Relaxed point defects in Ba2SbBi3O12 (P-31m)

Each is one defect in a periodic cell, named by the atoms that it adds and removes. Nearby atoms may have rearranged, and its site needn't be the most stable one. Unless it was free, the lattice is the bulk crystal's, which may come from another functional.

Bi in place of one O atom (Ba8Bi13O47Sb4, charge +5), loosely relaxed in r2SCAN+rVV10:
72
Lattice="11.046 0 0 5.523 9.5661 0 0 0 11.4581" pbc="T T T"
Ba 3.242 4.684 0.031
O 2.031 0.071 1.615
O 9.936 2.024 1.607
O 4.532 7.396 1.553
O 13.32 9.424 1.62
O 4.518 1.933 1.656
O 7.132 2.723 1.706
O 12.704 3.142 1.731
O 5.196 4.563 1.68
O 7.408 6.47 1.703
O 12.536 6.506 1.745
O 10.134 7.608 1.654
Bi 2.811 1.658 2.801
Bi 14 7.872 2.832
Bi 8.239 8.024 2.787
Bi 8.291 1.49 2.912
Sb 5.595 3.061 2.938
Bi 5.65 6.189 2.915
Bi 11.051 3.073 3.005
Sb 11.113 6.706 3.155
O 3.478 0.018 3.931
O 11.454 4.936 3.86
O 14.746 9.495 3.949
O 6.52 1.683 4.036
O 3.936 2.977 4.009
O 3.84 6.406 4.017
O 9.314 2.93 4.125
O 6.295 4.548 4.057
O 9.441 6.804 4.096
O 6.599 7.672 4.054
O 12.269 7.847 4.131
O 1.194 1.904 4.179
Ba 2.688 4.641 5.746
Ba 5.329 0.027 5.826
Ba 8.301 4.856 5.777
Ba 5.651 9.552 5.817
O 10.546 4.696 7.341
O 9.881 1.763 7.437
O 4.513 1.916 7.448
O 1.686 2.78 7.397
O 4.716 4.803 7.439
O 9.966 7.53 7.444
O 7.795 9.448 7.417
O 7.075 3.17 7.477
O 7.167 6.559 7.483
O 12.7 6.659 7.488
O 15.422 7.926 7.509
O 7.338 0.07 7.557
Sb 11.04 6.24 8.398
Sb 5.392 3.294 8.544
Bi 8.144 1.738 8.607
Bi 11.067 3.057 8.618
Bi 5.386 6.451 8.601
Bi 2.811 1.487 8.653
Bi 8.283 7.858 8.708
Bi 13.687 8.088 8.685
O 11.798 4.854 9.705
O 9.431 6.264 9.748
O 1.065 1.707 9.842
O 6.509 2.233 9.837
O 3.851 2.895 9.771
O 9.359 3.026 9.821
O 5.729 4.795 9.834
O 9.073 9.428 9.849
O 14.749 6.788 9.899
O 11.772 7.49 9.942
O 6.58 7.643 9.915
O 8.532 0.132 9.982
Ba 5.716 0.366 11.414
Ba 7.699 4.483 11.359
Bi 10.948 6.127 11.393
Ba 16.372 9.516 11.446

Bi in place of one O atom (Ba8Bi13O47Sb4, charge +4, atomic moments summing to 0.8 μB), loosely relaxed in r2SCAN+rVV10:
72
Lattice="11.046 0 0 5.523 9.5661 0 0 0 11.4581" pbc="T T T"
Ba 5.076 0.216 0.006
Ba 2.626 4.233 0.051
O 6.969 3.276 1.514
O 13.064 9.438 1.513
O 4.298 2.206 1.582
O 7.236 6.752 1.572
O 8.033 9.556 1.615
O 12.379 2.499 1.699
O 4.668 4.953 1.717
O 10.185 7.615 1.678
O 15.425 7.978 1.661
O 10.628 4.791 1.79
O 12.874 6.584 1.83
Bi 8.096 1.775 2.61
Sb 5.393 3.397 2.752
Bi 5.559 6.511 2.806
Sb 11.142 6.387 2.884
Bi 8.444 7.921 2.882
Bi 2.828 1.567 2.986
Bi 13.77 8.099 3.127
Bi 11.204 3.331 3.206
O 6.368 1.959 3.739
O 9.334 3.014 3.948
O 6.123 4.815 3.938
O 3.835 3.114 3.981
O 9.469 6.441 3.964
O 6.665 7.848 4.006
O 8.749 0.271 4.077
O 11.927 5.01 4.124
O 11.962 7.767 4.065
O 9.081 9.539 4.112
O 3.986 6.884 4.202
O 1.181 1.888 4.321
Ba 5.672 0.191 5.752
Ba 8.187 4.768 5.762
Ba 3.04 4.88 5.805
Ba 16.481 9.52 5.781
O 2.108 0.123 7.333
O 7.955 0.065 7.29
O 4.51 7.414 7.277
O 12.801 3.184 7.427
O 7.253 6.614 7.402
O 12.568 6.573 7.367
O 4.635 1.856 7.49
O 7.291 2.92 7.549
O 10.107 7.902 7.486
O 10.154 1.87 7.555
O 5.001 4.569 7.552
O 10.234 5 7.592
Bi 13.846 7.886 8.315
Bi 2.811 1.736 8.515
Bi 8.268 8.057 8.524
Sb 11 6.536 8.621
Bi 8.426 1.587 8.729
Sb 5.675 3.08 8.698
Bi 11.086 3.404 8.67
Bi 5.606 6.213 8.688
O 12.15 7.884 9.677
O 6.62 1.684 9.791
O 4.074 2.846 9.84
O 6.336 4.6 9.829
O 11.677 5.098 9.819
O 14.769 6.519 9.773
O 9.452 6.855 9.811
O 6.555 7.694 9.796
O 14.578 9.345 9.838
O 3.045 0.1 9.857
O 12.32 2.237 9.92
O 9.475 2.894 10.005
Ba 0.537 0.177 11.365
Ba 8.482 4.996 11.442
Bi 13.772 7.864 11.431

Bi in place of one O atom (Ba8Bi13O47Sb4, charge +2, atomic moments summing to 0.8 μB), loosely relaxed in r2SCAN+rVV10:
72
Lattice="11.046 0 0 5.523 9.5661 0 0 0 11.4581" pbc="T T T"
Ba 2.73 4.623 0.003
Ba 8.238 4.957 0.013
Bi 14.177 9.555 0.436
O 9.922 1.483 1.236
O 1.697 2.611 1.482
O 7.212 6.977 1.51
O 15.36 8.11 1.462
O 2.812 0.007 1.586
O 10.388 4.586 1.63
O 4.789 5.036 1.702
O 4.743 2.081 1.831
O 10.282 7.516 1.852
O 7.153 3.48 1.956
O 12.711 6.212 1.964
Bi 11.012 2.849 2.66
Bi 5.524 6.701 2.744
Bi 2.977 1.638 2.928
Bi 8.505 7.954 2.94
Bi 7.789 1.64 2.968
Sb 5.466 3.603 2.954
Sb 10.981 5.982 2.957
Bi 13.418 7.88 3.171
O 1.091 1.521 3.873
O 9.394 2.546 3.943
O 3.714 3.343 3.91
O 9.224 6.22 3.894
O 6.636 8.058 3.92
O 11.571 4.41 3.991
O 6.064 5.136 4.049
O 3.688 0.014 4.119
O 14.983 6.931 4.101
O 6.337 2.383 4.298
O 11.841 7.144 4.349
O 13.714 9.526 4.509
Ba 10.736 0.012 5.67
Ba 8.241 4.478 5.655
Ba 13.741 5.011 5.699
Ba 5.741 0.019 5.828
O 9.974 2.066 7.345
O 12.763 3.115 7.323
O 7.258 6.423 7.315
O 4.463 7.507 7.346
O 7.476 9.561 7.302
O 7.932 0.004 7.496
O 4.558 1.692 7.5
O 7.091 2.863 7.484
O 4.77 4.485 7.522
O 10.305 5.078 7.513
O 12.634 6.688 7.487
O 10.097 7.876 7.489
Bi 2.694 1.63 8.449
Bi 8.228 7.922 8.432
Bi 8.367 1.686 8.647
Bi 11.056 3.43 8.57
Bi 5.543 6.135 8.558
Bi 13.899 7.884 8.641
Sb 5.51 3.005 8.674
Sb 11.044 6.561 8.665
O 12.117 2.049 9.745
O 6.606 7.51 9.734
O 8.618 9.559 9.743
O 6.601 1.686 9.823
O 3.916 2.765 9.816
O 9.351 3.083 9.83
O 6.199 4.518 9.76
O 11.728 5.049 9.759
O 3.851 6.508 9.844
O 9.452 6.804 9.807
O 12.13 7.883 9.815
O 9.326 0.002 9.859
Ba 5.034 0.004 11.389
Ba 6.415 9.553 11.395

Sb in place of one O atom (Ba8Bi12O47Sb5, charge +3), loosely relaxed in r2SCAN+rVV10:
72
Lattice="11.046 0 0 5.523 9.5661 0 0 0 11.4581" pbc="T T T"
Sb 8.652 0.011 0.468
O 9.882 1.381 1.127
O 1.699 2.607 1.462
O 7.124 7.026 1.532
O 2.813 0.014 1.569
O 10.417 4.589 1.556
O 10.166 7.471 1.73
O 15.078 8.143 1.686
O 4.742 2.101 1.837
O 4.704 5.062 1.829
O 7.117 3.554 1.948
O 12.697 6.414 1.867
Bi 11.049 2.887 2.652
Bi 2.98 1.631 2.921
Bi 7.796 1.702 2.874
Sb 10.948 6.031 2.852
Bi 5.565 6.651 2.877
Bi 8.487 7.976 2.936
Sb 5.455 3.585 2.997
Bi 13.528 7.743 3.234
O 1.098 1.56 3.881
O 9.424 2.56 3.899
O 11.633 4.508 3.896
O 9.223 6.228 3.852
O 3.729 3.288 3.969
O 6.638 8.064 3.984
O 3.69 0.009 4.113
O 6.102 5.083 4.125
O 11.762 7.279 4.22
O 6.378 2.351 4.285
O 3.962 6.825 4.254
O 13.718 9.458 4.3
Ba 10.751 0.074 5.723
Ba 8.292 4.474 5.684
Ba 5.781 0.063 5.825
Ba 13.692 4.884 5.775
O 12.719 3.013 7.31
O 7.26 6.4 7.302
O 7.483 9.528 7.303
O 9.954 2.057 7.394
O 12.691 6.715 7.449
O 4.525 7.608 7.428
O 10.119 7.852 7.432
O 7.975 0.025 7.534
O 4.548 1.706 7.486
O 7.08 2.878 7.492
O 4.745 4.51 7.532
O 10.392 5.042 7.46
Bi 8.261 7.888 8.405
Bi 2.697 1.59 8.458
Bi 11.063 3.407 8.602
Bi 5.556 6.147 8.566
Sb 11.083 6.544 8.605
Bi 8.337 1.719 8.691
Sb 5.484 3.021 8.666
Bi 13.91 7.893 8.678
O 11.789 5.042 9.715
O 9.486 6.751 9.743
O 8.626 9.521 9.745
O 6.565 1.705 9.825
O 12.127 2.024 9.766
O 3.895 2.759 9.81
O 6.168 4.518 9.771
O 6.685 7.444 9.762
O 12.114 7.866 9.777
O 9.341 3.122 9.853
O 3.875 6.519 9.87
O 14.789 9.547 10.022
Ba 6.421 9.517 11.349
Ba 2.759 4.622 11.435
Ba 8.206 5.033 11.439
Ba 10.594 9.557 11.376

Sb in place of one O atom (Ba8Bi12O47Sb5, charge +5), loosely relaxed in r2SCAN+rVV10:
72
Lattice="11.046 0 0 5.523 9.5661 0 0 0 11.4581" pbc="T T T"
Sb 10.614 5.589 0.054
O 12.128 6.234 1.314
O 4.393 7.283 1.544
O 9.93 7.478 1.52
O 2.044 0.053 1.627
O 10.032 1.895 1.596
O 13.34 9.441 1.628
O 1.817 3.073 1.684
O 7.209 6.49 1.677
O 4.697 1.766 1.784
O 7.221 2.806 1.805
O 5.109 4.483 1.778
Bi 2.913 1.582 2.816
Bi 8.155 7.965 2.783
Bi 8.378 1.516 2.917
Bi 11.174 3.04 2.899
Sb 10.979 6.586 2.944
Bi 13.995 7.924 2.88
Sb 5.655 3.021 3.029
Bi 5.564 6.141 2.981
O 11.536 4.919 3.751
O 12.127 7.795 3.855
O 3.713 6.372 4.025
O 9.359 6.63 3.982
O 6.475 7.707 4.04
O 8.998 9.464 3.958
O 14.73 9.479 4.003
O 6.668 1.708 4.126
O 4.011 2.861 4.102
O 9.481 2.892 4.101
O 6.299 4.556 4.133
O 1.286 1.925 4.155
Ba 13.681 4.59 5.747
Ba 5.38 0.053 5.82
Ba 0.102 0.174 5.834
Ba 8.422 4.731 5.825
O 7.534 0.172 7.393
O 9.829 2.056 7.389
O 4.687 4.777 7.396
O 12.812 6.655 7.435
O 15.55 7.907 7.371
O 4.418 1.862 7.486
O 12.674 2.86 7.485
O 6.986 3.188 7.476
O 7.303 6.48 7.516
O 10.021 7.641 7.545
O 7.657 9.465 7.516
O 10.594 4.908 7.566
Sb 5.306 3.262 8.543
Bi 5.439 6.419 8.511
Sb 11.222 6.47 8.542
Bi 8.125 1.823 8.601
Bi 13.816 8.183 8.567
Bi 2.711 1.517 8.725
Bi 11.013 3.188 8.698
Bi 8.306 7.884 8.736
O 12.059 7.792 9.724
O 8.76 0.249 9.843
O 6.427 2.157 9.816
O 3.756 2.955 9.783
O 9.264 3.234 9.83
O 5.637 4.776 9.794
O 14.909 6.944 9.84
O 11.993 1.785 9.904
O 6.663 7.491 9.939
O 8.943 9.482 9.934
O 11.807 5.015 9.987
O 9.704 6.538 9.983
Ba 5.678 0.159 11.393
Ba 7.475 4.496 11.391
Ba 16.426 9.37 11.417
Ba 3.235 4.889 11.452

Sb in place of one O atom (Ba8Bi12O47Sb5, charge -3), loosely relaxed in r2SCAN+rVV10:
72
Lattice="11.046 0 0 5.523 9.5661 0 0 0 11.4581" pbc="T T T"
Ba 0.822 0.018 0.041
Ba 5.053 0.014 0.039
Ba 13.733 4.718 0.145
Ba 8.207 4.821 0.151
Sb 14.04 9.504 0.38
O 9.666 1.383 0.837
O 15.265 8.111 0.837
O 1.926 2.606 1.461
O 7.448 6.96 1.451
O 2.863 0.004 1.562
O 4.903 4.746 1.584
O 10.427 4.829 1.565
O 4.955 1.901 1.98
O 10.49 7.687 1.977
O 12.87 6.115 2.133
O 7.349 3.473 2.171
Bi 5.473 6.703 2.649
Bi 10.983 2.858 2.658
Bi 3.038 1.635 2.935
Bi 8.57 7.937 2.922
Sb 5.563 3.548 2.984
Sb 11.089 6.02 2.955
Bi 7.944 1.578 3.234
Bi 13.461 7.995 3.22
O 3.806 3.319 3.937
O 9.333 6.249 3.92
O 1.259 1.564 3.975
O 11.553 4.439 4.027
O 6.779 8.015 3.951
O 3.761 0 4.105
O 6.015 5.133 4.053
O 9.445 2.478 4.327
O 14.979 7.08 4.281
O 6.373 2.385 4.423
O 11.905 7.171 4.405
O 13.639 9.554 4.784
Ba 10.75 0.006 5.519
Ba 8.18 4.518 5.522
Ba 13.706 5.062 5.523
Ba 11.229 9.559 5.779
O 1.968 0.015 7.291
O 12.768 3.129 7.305
O 7.217 6.461 7.296
O 4.405 7.6 7.348
O 9.979 1.924 7.394
O 4.762 4.52 7.449
O 10.266 5.03 7.449
O 4.563 1.714 7.503
O 7.096 2.93 7.491
O 12.575 6.64 7.464
O 10.046 7.843 7.481
O 7.718 0.007 7.56
Bi 8.186 7.936 8.448
Bi 2.692 1.647 8.451
Bi 11.025 3.378 8.516
Bi 5.481 6.194 8.508
Sb 5.487 3.076 8.643
Sb 10.974 6.494 8.63
Bi 13.795 7.879 8.635
Bi 8.304 1.676 8.666
O 3.116 0.003 9.745
O 12.077 1.993 9.707
O 6.18 4.602 9.712
O 11.692 4.991 9.71
O 3.744 6.406 9.728
O 6.502 7.621 9.679
O 6.502 1.783 9.825
O 3.863 2.873 9.765
O 9.307 3.151 9.753
O 9.35 6.695 9.752
O 11.991 7.804 9.791
O 14.656 9.539 9.861

Sb in place of one O atom (Ba8Bi12O47Sb5, charge +4, atomic moments summing to 0.8 μB), loosely relaxed in r2SCAN+rVV10:
72
Lattice="11.046 0 0 5.523 9.5661 0 0 0 11.4581" pbc="T T T"
Sb 8.442 0.01 0.37
O 9.556 1.418 1.235
O 1.659 2.614 1.5
O 7.148 6.965 1.536
O 14.968 8.172 1.468
O 2.704 0.01 1.59
O 10.37 4.61 1.663
O 10.132 7.49 1.704
O 4.674 2.071 1.777
O 4.76 4.996 1.802
O 12.666 6.381 1.795
O 7.12 3.401 1.862
Bi 11.138 3.014 2.793
Bi 2.963 1.612 2.934
Bi 7.97 1.746 2.916
Sb 10.957 6.115 2.86
Bi 5.639 6.54 2.892
Bi 8.478 7.98 2.936
Sb 5.452 3.476 2.954
Bi 13.573 7.737 3.073
O 9.27 6.296 3.914
O 1.111 1.605 3.963
O 9.476 2.667 3.997
O 3.751 3.253 3.971
O 11.713 4.644 3.953
O 6.631 8.006 3.995
O 3.677 0.004 4.116
O 6.16 4.953 4.091
O 3.973 6.817 4.147
O 11.821 7.421 4.127
O 13.852 9.489 4.112
O 6.375 2.234 4.22
Ba 5.79 0.038 5.831
Ba 10.786 0.036 5.766
Ba 8.317 4.549 5.769
Ba 13.805 4.911 5.807
O 12.744 3.074 7.341
O 7.252 6.426 7.331
O 7.489 9.549 7.306
O 10 2.065 7.393
O 12.649 6.703 7.447
O 4.516 7.531 7.399
O 8.045 0.009 7.492
O 4.551 1.689 7.496
O 7.093 2.858 7.474
O 4.786 4.487 7.544
O 10.339 5.065 7.524
O 10.1 7.874 7.472
Bi 8.238 7.912 8.439
Bi 2.693 1.613 8.467
Bi 11.074 3.434 8.623
Bi 5.565 6.121 8.603
Sb 11.064 6.565 8.644
Bi 13.908 7.861 8.641
Bi 8.366 1.711 8.658
Sb 5.512 2.992 8.673
O 6.602 1.66 9.806
O 12.14 2.065 9.795
O 3.934 2.721 9.829
O 6.2 4.488 9.786
O 11.769 5.071 9.76
O 9.488 6.82 9.799
O 6.659 7.449 9.793
O 12.137 7.901 9.776
O 8.515 9.543 9.775
O 9.356 3.087 9.861
O 3.859 6.5 9.857
O 14.76 9.547 10.036
Ba 4.959 0.004 11.335
Ba 2.784 4.578 11.407
Ba 8.262 5.018 11.403
Ba 6.29 9.54 11.365

Sb in place of one Ba atom (Ba7Bi12O48Sb5, charge +3), loosely relaxed in r2SCAN+rVV10:
72
Lattice="11.046 0 0 5.523 9.5661 0 0 0 11.4581" pbc="T T T"
Sb 0.008 0.013 0.029
O 1.737 0.001 1.345
O 10.18 1.508 1.355
O 4.656 8.06 1.352
O 7.625 0.003 1.475
O 1.715 2.971 1.469
O 7.241 6.598 1.469
O 4.541 1.899 1.599
O 7.143 2.979 1.602
O 4.913 4.691 1.592
O 10.419 4.877 1.601
O 12.657 6.589 1.596
O 10.054 7.666 1.595
Bi 8.238 1.572 2.689
Bi 2.769 1.653 2.678
Bi 11.094 3.222 2.683
Bi 5.572 6.351 2.677
Bi 8.287 7.918 2.68
Bi 13.76 7.994 2.68
Sb 5.53 3.191 2.808
Sb 11.046 6.38 2.807
O 3.404 0.002 3.776
O 9.351 2.944 3.789
O 3.822 6.613 3.776
O 6.509 1.837 3.898
O 1.077 1.86 3.927
O 3.86 3.021 3.888
O 6.207 4.723 3.891
O 11.728 4.852 3.893
O 9.382 6.558 3.894
O 6.592 7.718 3.924
O 12.03 7.738 3.89
O 14.429 9.564 3.929
Ba 0.006 0 5.733
Ba 2.762 4.78 5.734
Ba 8.288 4.781 5.732
Ba 11.047 9.563 5.734
O 9.978 1.848 7.528
O 4.45 7.706 7.513
O 7.673 9.563 7.521
O 4.542 1.828 7.56
O 7.191 3.005 7.556
O 4.847 4.714 7.551
O 10.375 4.839 7.556
O 12.717 6.546 7.559
O 7.229 6.613 7.644
O 10.065 7.724 7.556
O 1.704 2.941 7.672
O 13.16 9.562 7.665
Sb 5.525 3.187 8.641
Sb 11.051 6.371 8.643
Bi 2.813 1.563 8.773
Bi 8.283 1.639 8.774
Bi 11.004 3.211 8.775
Bi 5.485 6.349 8.76
Bi 13.81 7.917 8.77
Bi 8.33 7.985 8.765
O 6.149 4.689 9.845
O 9.435 6.577 9.846
O 6.514 1.902 9.857
O 3.912 2.977 9.851
O 11.668 4.87 9.858
O 12.038 7.661 9.853
O 9.333 2.964 9.981
O 3.819 6.598 9.973
O 8.951 9.556 9.978
O 0.873 1.506 10.104
O 6.413 8.026 10.071
O 14.808 9.565 10.085
Ba 2.768 4.789 11.449
Ba 8.281 4.781 11.449
Ba 11.053 9.563 11.451

Sb in place of one Ba atom (Ba7Bi12O48Sb5, charge +1), loosely relaxed in r2SCAN+rVV10:
72
Lattice="11.046 0 0 5.523 9.5661 0 0 0 11.4581" pbc="T T T"
Sb 11.049 0.01 0.584
O 7.669 0.005 1.595
O 1.706 2.951 1.582
O 7.221 6.636 1.586
O 1.792 0.01 1.678
O 10.162 1.558 1.688
O 4.539 1.867 1.656
O 7.186 2.98 1.662
O 4.901 4.714 1.65
O 10.403 4.856 1.661
O 12.687 6.597 1.652
O 10.043 7.703 1.655
O 4.632 8.02 1.69
Bi 8.231 1.588 2.845
Bi 2.797 1.665 2.823
Sb 5.541 3.19 2.807
Bi 11.097 3.249 2.832
Bi 5.567 6.324 2.835
Sb 11.048 6.389 2.808
Bi 8.31 7.917 2.831
Bi 13.743 7.979 2.839
O 3.435 0.007 3.929
O 9.349 2.967 3.947
O 3.904 3.061 3.938
O 6.242 4.672 3.942
O 11.751 4.909 3.944
O 9.414 6.519 3.945
O 3.801 6.573 3.927
O 11.974 7.741 3.944
O 6.466 1.844 3.953
O 1.12 1.923 4.078
O 6.62 7.671 4.074
O 14.384 9.562 4.081
Ba 0.02 0.01 5.807
Ba 5.504 0.003 5.787
Ba 2.753 4.754 5.784
Ba 8.294 4.782 5.789
O 9.962 1.851 7.418
O 1.694 2.923 7.417
O 4.871 4.707 7.444
O 7.216 6.635 7.378
O 10.061 7.673 7.44
O 15.487 7.706 7.399
O 7.703 9.561 7.405
O 13.149 9.563 7.397
O 4.53 1.869 7.457
O 7.157 2.993 7.451
O 10.403 4.834 7.455
O 12.689 6.549 7.45
Bi 8.245 1.601 8.639
Sb 5.518 3.194 8.575
Bi 5.529 6.356 8.625
Sb 11.048 6.356 8.572
Bi 8.316 7.944 8.633
Bi 13.774 7.957 8.626
Bi 2.787 1.597 8.655
Bi 11.043 3.193 8.656
O 6.468 1.883 9.743
O 3.9 3.026 9.74
O 6.177 4.678 9.733
O 11.703 4.876 9.747
O 9.43 6.526 9.729
O 11.997 7.673 9.732
O 9.312 2.974 9.838
O 3.803 6.587 9.818
O 8.986 9.55 9.833
O 1.079 1.848 9.9
O 6.622 7.671 9.882
O 14.366 9.559 9.889
Ba 8.249 4.826 11.373
Ba 13.793 4.76 11.375
Ba 11.12 9.554 11.372

Sb in place of one Ba atom (Ba7Bi12O48Sb5, charge +2, atomic moments summing to 0.9 μB), loosely relaxed in r2SCAN+rVV10:
72
Lattice="11.046 0 0 5.523 9.5661 0 0 0 11.4581" pbc="T T T"
Sb 11.059 0.033 0.065
O 1.837 0.009 1.466
O 10.133 1.596 1.469
O 1.715 2.97 1.518
O 7.234 6.604 1.522
O 4.6 7.967 1.483
O 13.153 9.564 1.524
O 4.547 1.886 1.627
O 7.153 2.985 1.632
O 4.9 4.692 1.625
O 10.405 4.874 1.633
O 12.663 6.578 1.63
O 10.058 7.678 1.625
Bi 2.778 1.643 2.728
Bi 8.245 1.578 2.737
Bi 11.083 3.224 2.733
Bi 5.555 6.349 2.735
Bi 8.293 7.931 2.731
Bi 13.768 7.979 2.736
Sb 5.53 3.19 2.819
Sb 11.044 6.381 2.82
O 3.417 0.003 3.859
O 6.503 1.843 3.923
O 9.348 2.948 3.869
O 3.872 3.023 3.916
O 6.208 4.709 3.919
O 11.723 4.863 3.923
O 3.812 6.597 3.869
O 9.389 6.554 3.92
O 12.019 7.731 3.918
O 1.086 1.872 3.976
O 6.599 7.707 3.976
O 14.416 9.563 3.98
Ba 0.006 0.003 5.737
Ba 5.52 0 5.733
Ba 2.76 4.776 5.736
Ba 8.293 4.776 5.732
O 4.545 1.836 7.532
O 9.972 1.859 7.48
O 7.179 3.009 7.527
O 4.849 4.704 7.521
O 10.379 4.846 7.529
O 12.709 6.543 7.529
O 4.445 7.697 7.462
O 10.074 7.714 7.522
O 7.687 9.564 7.472
O 1.709 2.95 7.588
O 7.234 6.606 7.55
O 13.147 9.564 7.571
Sb 5.523 3.187 8.627
Sb 11.053 6.37 8.627
Bi 2.804 1.575 8.727
Bi 8.272 1.628 8.72
Bi 11.018 3.209 8.728
Bi 5.502 6.349 8.704
Bi 13.801 7.934 8.714
Bi 8.327 7.971 8.709
O 6.505 1.891 9.822
O 3.905 2.988 9.82
O 6.159 4.69 9.81
O 11.683 4.869 9.825
O 9.432 6.567 9.81
O 12.033 7.672 9.816
O 9.331 2.964 9.929
O 3.821 6.604 9.917
O 8.95 9.554 9.926
O 9.16 0.002 9.977
O 0.935 1.612 10.002
O 6.48 7.918 9.96
Ba 2.771 4.792 11.443
Ba 8.277 4.788 11.443
Ba 11.057 9.56 11.443

One interstitial Bi atom (Ba16Bi25O96Sb8, charge +3), relaxed in r2SCAN+rVV10:
145
Lattice="-11.046 0 -5.7291 5.523 9.5661 -5.7291 5.523 -9.5661 -11.4581" pbc="T T T"
O 2.197 -0.028 -21.332
O -1.062 -1.866 -21.219
Bi -0.003 -3.217 -20.023
O 3.449 0.02 -18.896
O 1.057 1.827 -18.921
O -1.69 2.938 -18.857
O -1.716 -3.056 -18.837
O 1.088 -1.892 -18.792
O -2.141 -0.018 -18.848
Ba -3.156 -4.534 -17.158
Ba 5.522 -0.067 -17.174
Ba -0.027 0.075 -17.169
O -3.762 -6.596 -15.582
O 1.668 -3.038 -15.562
O -1.144 -1.874 -15.569
O 2.182 -0.051 -15.604
O 7.672 -0.034 -15.566
O 1.67 2.878 -15.614
O -0.856 -7.711 -15.45
O -0.722 -4.982 -15.455
O 5 -4.709 -15.513
O 4.529 -1.955 -15.533
O -3.446 0.041 -15.495
O 4.566 1.815 -15.515
O -1.137 1.88 -15.532
O -0.712 4.864 -15.463
O 1.569 -6.469 -15.445
O 7.163 -3.017 -15.438
O -3.956 -2.886 -15.448
O -3.927 3.044 -15.419
Bi -2.758 -7.974 -14.376
Bi -5.524 -6.324 -14.356
Bi -0.042 -3.185 -14.354
Bi 2.778 -1.638 -14.361
Bi 2.802 1.582 -14.377
Bi 8.265 1.603 -14.355
Sb 5.53 3.138 -14.374
Bi 5.518 -6.359 -14.326
Sb -5.548 -3.165 -14.288
Sb 5.515 -3.189 -14.326
Bi -2.828 -1.56 -14.277
Bi 8.248 -1.622 -14.301
Bi -2.83 1.651 -14.275
Bi -0.002 3.197 -14.344
Sb -0.004 -6.376 -14.099
O 3.772 -6.59 -13.168
O -4.836 -4.696 -13.213
O 3.851 -3.059 -13.24
O 1.044 -1.839 -13.17
O 3.428 -0.038 -13.159
O 1.093 1.827 -13.155
O 6.493 1.807 -13.232
O 3.9 2.977 -13.231
O 0.695 4.837 -13.222
O 1.033 -7.696 -13.121
O -1.674 -6.619 -13.144
O 0.611 -4.811 -13.134
O 6.05 -4.701 -13.145
O -1.743 -2.99 -13.149
O -4.565 -1.891 -13.114
O 6.494 -1.923 -13.129
O -2.183 0.024 -13.056
O -4.589 1.884 -13.127
O -1.679 2.944 -13.072
O -4.863 4.693 -13.15
O -1.554 6.604 -13.113
O -4.415 7.674 -13.065
Ba -5.529 -0.041 -11.473
Ba 0.035 0.013 -11.458
Ba 2.787 4.722 -11.483
Ba 8.237 4.745 -11.46
Ba -2.736 4.797 -11.483
Ba -2.792 -4.776 -11.443
Ba 2.797 -4.782 -11.434
Ba 5.492 0.042 -11.436
O 4.454 -7.667 -9.857
O -1.067 -1.923 -9.868
O 1.643 -6.583 -9.781
O -0.645 -4.935 -9.802
O 4.946 -4.654 -9.797
O -3.919 -3.022 -9.8
O 1.722 -2.937 -9.848
O -3.454 -0.032 -9.771
O 2.127 0.023 -9.756
O -6.568 1.842 -9.769
O -3.86 2.908 -9.792
O 1.684 2.982 -9.753
O -6.134 4.722 -9.805
O 1.582 6.573 -9.79
O -1.042 7.584 -9.766
O -6.479 -1.847 -9.697
O 4.545 -1.821 -9.688
O -1.066 1.814 -9.75
O 4.528 1.871 -9.688
O 4.826 4.696 -9.7
O -0.726 4.858 -9.666
O -3.81 6.552 -9.749
Sb -5.518 3.166 -8.819
Bi 0.024 -3.294 -8.651
Sb -5.512 -3.232 -8.624
Bi -2.757 -1.687 -8.642
Bi -8.236 -1.632 -8.558
Bi 2.772 -1.61 -8.571
Bi -2.773 1.538 -8.566
Bi -0.029 3.214 -8.553
Sb 5.492 3.2 -8.551
Bi 5.531 6.334 -8.575
Sb 0.001 6.365 -8.586
Bi 2.73 7.936 -8.623
Bi -2.744 7.952 -8.587
Bi -8.283 1.589 -8.535
Bi 2.771 1.626 -8.536
O 0.688 -4.939 -7.508
O -4.469 -1.995 -7.466
O -4.668 1.85 -7.463
O -7.098 3.102 -7.464
O -4.809 4.577 -7.476
O 0.983 7.7 -7.476
O 3.863 -3.054 -7.449
O -1.68 -3.03 -7.433
O 1.061 -1.94 -7.389
O -2.181 -0.071 -7.355
O -1.798 2.95 -7.357
O 3.867 3.033 -7.404
O 0.57 4.89 -7.379
O 3.813 6.627 -7.372
O -1.569 6.686 -7.394
O -7.597 0.029 -7.328
O 3.325 -0.002 -7.297
O 1.05 1.908 -7.306
Ba -5.502 -0.479 -5.757
Ba 0.059 -0.075 -5.75
Bi -5.539 3.17 -5.729
Ba 2.71 4.803 -5.745
Ba -2.4 4.985 -5.729
Ba 5.471 9.526 -5.73
O 1.711 -2.943 -4.066
O -1.08 -1.868 -4.081
O -3.492 0.024 -4.088
O -1.084 1.879 -4.126
O 2.111 -0.007 -3.99
O 1.749 2.973 -4.012
Bi -2.776 1.588 -2.899
O -2.13 -0.005 -1.707
O 1.077 1.91 -1.579
